Relaxed structures from a DFT study of these cases:
- the reaction La* + TMEDA(g) → La(TMEDA)* (TMEDA = tetramethylethylenediamine) at a top La atom (originally bonded to 9 F) on LaF3(0001)
- the reaction La(TMEDA)* + 3 F* → La vacancy + LaF3(TMEDA)(g) (TMEDA = tetramethylethylenediamine) at a top La atom (originally bonded to 9 F) on LaF3(0001)
- the reaction La* + 3 F* → La vacancy + LaF3(g) at a top La atom (originally bonded to 9 F) on LaF3(0001)
- the reaction La* + 3 F* + TMEDA(g) → La vacancy + LaF3(TMEDA)(g) (TMEDA = tetramethylethylenediamine) at a top La atom (originally bonded to 9 F) on LaF3(0001)
- the etch reaction LaF3(s) + TMEDA(g) → LaF3(TMEDA)(g) (TMEDA = tetramethylethylenediamine) of bulk LaF3 (P-3c1)
- a top La atom (originally bonded to 9 F) carrying 1 TMEDA (TMEDA = tetramethylethylenediamine) on LaF3(0001)

They can include metastable forms and reference structures, such as a clean host or a free molecule. Learned potentials proposed many of the starting structures, and made any amorphous part.

A slab (C6F81H16La27N2), relaxed in r2SCAN+rVV10 with the first 24 atoms held:
132
Lattice="12.3864 0 0 6.1932 10.727 0 0 0 30" pbc="T T F"
F 9.851 0.834 6.003
F 6.738 0.966 6.004
F 1.99 1.778 6.003
F 3.66 4.408 6.004
F 12.938 4.535 6
F 8.18 5.353 6.004
F 9.845 7.982 6
F 6.738 8.114 6.003
F 14.376 8.937 6
F 10.323 3.577 6.57
F 16.513 7.152 6.57
F 10.322 10.725 6.57
F 0 0 7.025
F 6.193 3.575 7.03
F 12.386 7.151 7.018
La 8.314 2.275 7.205
La 4.007 2.389 7.205
La 12.455 2.486 7.204
La 14.505 5.848 7.205
La 10.198 5.968 7.205
La 6.259 6.062 7.205
La 8.312 9.424 7.204
La 16.392 9.543 7.204
La 12.455 9.638 7.205
F 14.447 3.572 8.009
F 8.258 7.155 8.005
F 14.455 10.723 8.008
F 2.271 0.895 8.419
F 5.84 1.167 8.407
F 10.476 1.516 8.404
F 8.454 4.477 8.418
F 12.024 4.729 8.412
F 4.287 5.086 8.417
F 14.661 8.056 8.415
F 5.834 8.313 8.412
F 10.471 8.672 8.415
F 8.154 2.113 9.603
F 12.652 2.363 9.613
F 3.959 2.609 9.615
F 14.313 5.705 9.591
F 6.483 6.009 9.615
F 10.164 6.206 9.597
F 8.11 9.296 9.621
F 12.672 9.554 9.6
F 16.398 9.781 9.615
F 4.142 0.005 10.392
F 10.309 3.594 10.404
F 4.123 7.139 10.398
F 6.202 3.581 10.708
La 6.2 1.162 10.831
La 10.293 1.23 10.819
La 12.382 4.733 10.821
La 8.278 4.817 10.845
F 12.389 7.157 10.79
La 6.181 8.283 10.845
La 10.29 8.371 10.832
La 14.489 8.373 10.826
La 2.125 1.223 10.856
La 4.1 4.771 10.852
F 6.202 10.724 10.942
F 14.425 3.577 11.25
F 8.264 7.183 11.279
F 14.476 10.72 11.255
F 10.471 5.761 12.045
F 14.573 6.217 12.035
F 4.328 2.155 12.103
F 12.082 2.437 12.071
F 8.359 2.663 12.071
F 5.903 5.905 12.1
F 16.627 9.231 12.082
F 12.111 9.51 12.059
F 8.492 9.804 12.09
F 10.103 0.883 13.25
F 6.692 1.008 13.188
F 3.706 4.419 13.206
F 8.159 5.261 13.239
F 1.911 1.561 13.291
F 12.654 4.806 13.292
F 10.192 8.105 13.323
F 6.602 8.309 13.267
F 14.299 8.571 13.316
F 10.26 3.556 13.657
F 4.214 7.113 13.72
F 4.156 0.112 13.757
F 6.187 3.594 14.39
La 10.282 5.832 14.431
La 14.57 6.006 14.408
La 8.326 2.298 14.459
La 12.263 2.486 14.456
La 16.498 9.399 14.464
La 8.404 9.584 14.466
La 12.306 9.657 14.451
F 12.385 0.021 14.634
La 4.022 2.406 14.621
La 6.237 6.066 14.607
F 12.38 7.166 14.771
F 14.318 3.634 15.137
F 14.486 10.627 15.137
F 8.365 7.21 15.171
F 4.183 5.174 15.538
F 5.891 1.142 15.58
F 8.583 4.386 15.585
F 2.489 0.834 15.719
F 10.357 1.748 15.682
F 11.699 4.476 15.729
F 5.755 8.209 15.691
F 15.083 7.893 15.751
F 10.418 9.11 15.762
H 6.229 3.691 16.872
N 6.338 5.703 17.481
N 3.953 2.776 17.586
H 14.378 3.541 17.557
H 3.878 4.831 17.638
H 8.372 5.172 17.562
H 2.111 1.776 17.668
H 4.485 6.723 17.683
H 8.049 6.909 17.671
H 4.235 0.712 17.822
C 5.96 4.284 17.752
H 5.712 1.663 17.937
C 2.544 2.715 18.003
C 7.705 5.921 17.978
H 5.916 7.663 18.042
C 4.486 4.054 18.085
C 4.657 1.643 18.2
C 5.465 6.679 18.151
H 6.577 3.911 18.58
H 2.462 2.783 19.098
H 7.731 5.861 19.077
H 4.341 4.1 19.177
H 5.359 6.457 19.223
H 4.553 1.669 19.297

A slab (C6F81H16La27N2), relaxed in r2SCAN+rVV10 with the first 24 atoms held:
132
Lattice="12.3864 0 0 6.1932 10.727 0 0 0 30" pbc="T T F"
F 9.851 0.834 6.003
F 6.738 0.966 6.004
F 1.99 1.778 6.003
F 3.66 4.408 6.004
F 12.938 4.535 6
F 8.18 5.353 6.004
F 9.845 7.982 6
F 6.738 8.114 6.003
F 14.376 8.937 6
F 10.323 3.577 6.57
F 16.513 7.152 6.57
F 10.322 10.725 6.57
F 0 0 7.025
F 6.193 3.575 7.03
F 12.386 7.151 7.018
La 8.314 2.275 7.205
La 4.007 2.389 7.205
La 12.455 2.486 7.204
La 14.505 5.848 7.205
La 10.198 5.968 7.205
La 6.259 6.062 7.205
La 8.312 9.424 7.204
La 16.392 9.543 7.204
La 12.455 9.638 7.205
F 14.447 3.574 8.006
F 8.258 7.157 8.009
F 14.455 10.725 8.01
F 2.271 0.897 8.411
F 5.838 1.168 8.416
F 10.475 1.519 8.419
F 8.456 4.475 8.406
F 12.028 4.732 8.414
F 4.281 5.083 8.418
F 14.666 8.049 8.411
F 5.836 8.313 8.404
F 10.464 8.669 8.413
F 8.143 2.126 9.614
F 12.668 2.374 9.62
F 3.945 2.61 9.615
F 14.313 5.703 9.597
F 6.48 6.002 9.603
F 10.166 6.199 9.6
F 8.101 9.313 9.615
F 12.673 9.537 9.59
F 16.403 9.776 9.613
F 4.142 0.002 10.393
F 10.312 3.584 10.384
F 4.12 7.132 10.399
F 6.185 3.583 10.72
La 2.123 1.212 10.844
La 12.378 4.725 10.832
La 4.077 4.763 10.845
La 8.283 4.787 10.831
F 12.379 7.151 10.804
La 6.174 8.299 10.819
La 10.278 8.364 10.824
La 14.483 8.355 10.821
F 12.385 0.01 10.947
La 6.203 1.166 10.853
La 10.264 1.23 10.857
F 14.462 10.703 11.248
F 14.421 3.566 11.277
F 8.252 7.177 11.254
F 14.555 6.186 12.045
F 12.1 9.519 12.035
F 4.317 2.156 12.102
F 12.036 2.456 12.088
F 8.365 2.667 12.1
F 10.476 5.726 12.058
F 5.9 5.915 12.071
F 16.618 9.243 12.07
F 8.469 9.783 12.081
F 6.706 1.006 13.207
F 3.758 4.435 13.24
F 8.163 5.285 13.189
F 10.086 0.873 13.291
F 1.888 1.559 13.267
F 12.658 4.776 13.321
F 10.204 8.095 13.313
F 6.566 8.314 13.25
F 14.281 8.555 13.289
F 4.12 0.092 13.72
F 4.176 7.108 13.657
F 10.212 3.542 13.757
F 6.182 3.562 14.397
La 14.581 5.989 14.431
La 12.288 9.614 14.408
La 12.271 2.485 14.466
La 10.258 5.828 14.45
La 6.231 6.062 14.459
La 16.491 9.377 14.454
La 8.385 9.589 14.463
La 8.293 2.282 14.624
La 4.017 2.367 14.606
F 18.563 10.715 14.637
F 12.377 7.138 14.769
F 8.325 7.231 15.13
F 14.469 10.584 15.131
F 14.349 3.638 15.166
F 5.816 1.032 15.538
F 8.458 4.531 15.582
F 4.295 5.244 15.586
F 2.402 0.88 15.691
F 10.42 1.74 15.72
F 15.045 7.897 15.726
F 5.694 8.093 15.683
F 10.395 9.113 15.749
F 11.678 4.467 15.759
H 6.079 3.55 16.878
N 4.282 2.635 17.482
H 6.267 0.941 17.637
N 8.01 2.034 17.586
H 3.726 4.663 17.563
H 14.523 10.679 17.557
H 4.325 0.521 17.686
H 9.798 0.939 17.671
H 2.383 3.515 17.669
C 5.7 3.017 17.756
H 9.655 3.31 17.825
H 8.093 4.113 17.941
C 8.767 0.844 18.003
H 2.796 1.291 18.043
C 3.41 3.71 17.978
C 6.636 1.855 18.086
C 3.873 1.392 18.153
C 8.637 3.209 18.203
H 5.713 3.735 18.586
H 8.748 0.738 19.098
H 3.446 3.763 19.076
H 4.117 1.412 19.225
H 6.67 1.705 19.178
H 8.667 3.104 19.299

A slab (C6F81H16La27N2), relaxed in r2SCAN+rVV10 with the first 24 atoms held:
132
Lattice="12.3864 0 0 6.1932 10.727 0 0 0 30" pbc="T T F"
F 9.851 0.834 6.003
F 6.738 0.966 6.004
F 1.99 1.778 6.003
F 3.66 4.408 6.004
F 12.938 4.535 6
F 8.18 5.353 6.004
F 9.845 7.982 6
F 6.738 8.114 6.003
F 14.376 8.937 6
F 10.323 3.577 6.57
F 16.513 7.152 6.57
F 10.322 10.725 6.57
F 0 0 7.025
F 6.193 3.575 7.03
F 12.386 7.151 7.018
La 8.314 2.275 7.205
La 4.007 2.389 7.205
La 12.455 2.486 7.204
La 14.505 5.848 7.205
La 10.198 5.968 7.205
La 6.259 6.062 7.205
La 8.312 9.424 7.204
La 16.392 9.543 7.204
La 12.455 9.638 7.205
F 14.445 3.572 8.01
F 8.258 7.157 8.007
F 14.457 10.723 8.01
F 2.27 0.897 8.416
F 5.844 1.168 8.401
F 10.474 1.518 8.403
F 8.452 4.479 8.416
F 12.023 4.725 8.416
F 4.286 5.084 8.417
F 14.664 8.057 8.414
F 5.836 8.311 8.409
F 10.467 8.672 8.418
F 8.16 2.116 9.603
F 12.643 2.352 9.619
F 3.958 2.605 9.612
F 14.315 5.707 9.591
F 6.478 6.012 9.616
F 10.162 6.202 9.597
F 8.103 9.311 9.627
F 12.671 9.555 9.598
F 16.415 9.778 9.615
F 4.146 0.003 10.391
F 10.306 3.6 10.412
F 4.121 7.13 10.401
F 6.202 3.581 10.674
La 6.204 1.165 10.819
La 10.296 1.234 10.82
La 12.381 4.736 10.828
La 4.1 4.762 10.85
La 8.274 4.819 10.84
F 12.388 7.158 10.767
La 6.177 8.282 10.842
La 10.288 8.367 10.835
La 14.487 8.365 10.821
La 2.126 1.217 10.854
F 6.201 10.722 10.971
F 14.42 3.573 11.234
F 14.481 10.712 11.23
F 8.263 7.189 11.256
F 14.553 6.218 12.039
F 4.343 2.159 12.096
F 12.064 2.447 12.084
F 8.341 2.681 12.077
F 10.487 5.782 12.052
F 5.9 5.887 12.108
F 16.625 9.211 12.084
F 12.102 9.492 12.058
F 8.509 9.815 12.107
F 10.064 0.874 13.241
F 6.725 0.962 13.154
F 3.659 4.411 13.201
F 8.175 5.331 13.221
F 1.912 1.593 13.278
F 12.651 4.802 13.31
F 6.641 8.28 13.257
F 14.296 8.561 13.319
F 10.188 8.119 13.351
F 10.239 3.558 13.68
F 4.221 7.09 13.732
F 4.15 0.139 13.792
F 6.182 3.607 14.272
La 10.272 5.833 14.442
La 14.572 6.002 14.417
La 12.3 9.651 14.441
La 8.297 2.28 14.462
La 12.261 2.488 14.47
La 16.483 9.395 14.455
La 8.393 9.601 14.482
F 12.367 0.017 14.585
La 4.013 2.432 14.618
La 6.267 6.058 14.608
F 12.376 7.168 14.784
F 14.302 3.651 15.17
F 8.373 7.228 15.232
F 14.479 10.599 15.151
F 5.981 1.201 15.519
F 4.213 5.114 15.543
F 8.489 4.418 15.557
F 2.389 0.898 15.719
F 10.343 1.736 15.679
F 11.664 4.47 15.747
F 5.755 8.216 15.651
F 15.097 7.875 15.761
F 10.417 9.171 15.786
H 6.071 3.513 16.723
N 4.265 2.683 17.429
H 2.779 4.189 17.524
H 5.368 0.905 17.63
H 3.615 0.705 17.702
C 5.504 3.486 17.66
H 4.387 5.335 17.748
N 6.386 5.816 17.68
H 2.23 2.544 17.804
H 7.949 4.398 17.829
H 8.453 6.08 17.872
H 5.137 7.498 17.873
H 6.867 7.849 17.882
C 4.446 1.34 18.004
C 3.038 3.248 18.001
C 5.31 4.922 18.139
C 7.685 5.382 18.205
C 6.107 7.149 18.224
H 6.13 2.95 18.38
H 4.486 1.392 19.102
H 3.116 3.396 19.087
H 5.255 4.95 19.241
H 7.675 5.367 19.307
H 6.11 7.127 19.325

A molecule (C6F3H16LaN2), relaxed in r2SCAN+rVV10:
28
C6F3H16LaN2
La 1.546 -1.479 -0.595
F 2.814 -0.407 -1.98
F -0.083 -2.67 -1.383
F 2.478 -2.202 1.227
N 0.011 -0.377 1.41
C -0.733 -1.612 1.691
C 0.767 0.017 2.603
C -0.889 0.699 0.973
C -1.255 0.579 -0.496
N -0.071 0.565 -1.361
C 0.657 1.834 -1.346
C -0.443 0.221 -2.736
H -0.027 -2.392 1.976
H -1.447 -1.465 2.513
H -1.273 -1.944 0.804
H 1.449 -0.789 2.868
H 0.098 0.23 3.449
H 1.351 0.913 2.387
H -0.386 1.65 1.153
H -1.809 0.712 1.576
H -1.932 1.406 -0.766
H -1.797 -0.353 -0.677
H 1.514 1.75 -2.012
H 0.017 2.668 -1.671
H 1.031 2.056 -0.347
H -1.112 0.977 -3.172
H 0.462 0.163 -3.342
H -0.937 -0.75 -2.745
